Relaxed surfaces of SrTiO3 (Pm-3m)

Miller indices refer to the conventional cell with roughly a = 3.9 Å. A slab's termination, or an adsorbate's site, needn't be the most stable one. Unless it was free, the lattice is the bulk crystal's, which may come from another functional.

A (100) slab (48 O, 16 Sr and 16 Ti atoms), relaxed in r2SCAN:
80
Lattice="5.5251 0 0 0 11.0502 0 0 0 31.0274" pbc="T T F"
O 2.763 0.242 7.606
O 0 2.521 7.606
Sr 0 0.085 7.858
Sr 2.763 2.678 7.858
Ti 0 2.876 9.375
O 1.446 4.161 9.419
O 4.079 4.161 9.419
O 1.316 9.652 9.419
O 4.209 9.652 9.419
Ti 2.763 10.937 9.375
O 1.381 1.381 9.672
O 4.144 1.381 9.672
Ti 2.763 5.563 9.832
O 1.381 6.906 9.807
O 4.144 6.906 9.807
Ti 0 8.249 9.832
Sr 0 0.097 11.487
Sr 2.763 2.666 11.487
O 0 2.945 11.587
O 2.763 5.297 11.587
Sr 0 5.497 11.615
Sr 2.763 8.316 11.615
O 0 8.516 11.587
O 2.763 10.868 11.587
O 1.381 1.381 13.423
O 4.144 1.381 13.423
Ti 0 2.776 13.432
O 1.381 6.906 13.384
O 4.144 6.906 13.384
Ti 2.763 11.037 13.432
O 1.376 4.154 13.688
O 4.149 4.154 13.688
Ti 2.763 5.535 13.667
Ti 0 8.277 13.667
O 1.387 9.658 13.688
O 4.138 9.658 13.688
O 2.763 0.19 15.53
O 0 2.572 15.53
Sr 2.763 2.773 15.457
O 2.763 5.716 15.497
O 0 8.097 15.497
Sr 0 11.04 15.457
Sr 0 5.515 15.57
Sr 2.763 8.298 15.57
O 1.387 4.133 17.34
O 4.138 4.133 17.34
O 1.376 9.679 17.34
O 4.149 9.679 17.34
Ti 2.763 0.01 17.361
Ti 0 2.752 17.361
O 1.381 1.381 17.643
O 4.144 1.381 17.643
Ti 2.763 5.512 17.596
O 1.381 6.906 17.604
O 4.144 6.906 17.604
Ti 0 8.301 17.596
Sr 2.763 2.791 19.412
O 0 2.991 19.441
O 2.763 5.343 19.44
O 0 8.47 19.44
O 2.763 10.822 19.441
Sr 0 11.022 19.412
Sr 0 5.622 19.541
Sr 2.763 8.191 19.541
Ti 2.763 0.038 21.195
O 1.381 1.381 21.22
O 4.144 1.381 21.22
Ti 0 2.724 21.195
O 1.381 6.906 21.356
O 4.144 6.906 21.356
O 1.316 4.127 21.609
O 4.209 4.127 21.609
O 1.446 9.686 21.609
O 4.079 9.686 21.609
Ti 2.763 5.411 21.653
Ti 0 8.401 21.653
Sr 0 5.61 23.17
Sr 2.763 8.203 23.17
O 2.763 5.767 23.421
O 0 8.046 23.421
